Crystal record: Pt2GeSi2 (P63/mmc)

Pt2GeSi2 was derived from Pt2SnSi2 (P63/mmc; itself a constructed crystal) by replacing Sn by Ge.

r2SCAN: meta-GGA DFT (our DFT code), gave the structure
HSE06: hybrid DFT (our DFT code), relaxed for itself
MACE-MPA-0: machine-learned potential, relaxed for itself
LDA: plane-wave DFT (our DFT code), relaxed for itself

Computing times, on virtual CPUs of a shared AMD EPYC server
Method | k-points | One run
r2SCAN (our DFT code) | 9×9×3 | 48 s on 1 CPU
r2SCAN (VASP) | 9×9×3 | not given
LDA (our DFT code) | 9×9×3 | 13 s on 1 CPU
r2SCAN+SOC (our DFT code) | 9×9×3 | 44 s on 2 CPUs
HSE06 (our DFT code) | 9×9×3 | 43 s on 6 CPUs
HSE03+SOC (our DFT code) | 9×9×3 | 1.8 min on 16 CPUs
MACE-MPA-0 | n/a | under 1 s on 1 CPU
One run is the wall time to compute the 10-atom cell from scratch, at fixed geometry with those k-points, plus any analysis of its bands, orbitals and charges, which differs between methods.

HSE06 tends to make a metal's bands too wide and its moments too large, so a GGA is often nearer to measurement. The density of states is a broadened average over interpolated bands, and can be 20% or more from the value at the Fermi level itself.

Formation energy (eV/atom): r2SCAN gives −0.511, HSE06 gives −0.593, MACE-MPA-0 gives −0.544, LDA gives −0.563
Volume per atom (Å³): r2SCAN gives 16.43, HSE06 gives 16.29, MACE-MPA-0 gives 16.72, LDA gives 16.03
Bulk modulus (GPa): MACE-MPA-0 gives 156
Density of states at E_F (states/eV per atom): r2SCAN gives 0.29, HSE06 gives 0.24, LDA gives 0.33

It has no band gap in r2SCAN. It has none in HSE06 or HSE03+SOC either.

At 0 K, MACE-MPA-0 finds no imaginary vibration in a supercell of 40 atoms.

data_Pt2GeSi2
_symmetry_space_group_name_H-M 'P63/mmc'
_symmetry_Int_Tables_number 194
_cell_length_a 3.959
_cell_length_b 3.959
_cell_length_c 12.106
_cell_angle_alpha 90
_cell_angle_beta 90
_cell_angle_gamma 120
loop_
_atom_site_label
_atom_site_fract_x
_atom_site_fract_y
_atom_site_fract_z
Si1 0.6667 0.3333 0.0649
Ge1 0 0 0.25
Pt1 0.3333 0.6667 0.1341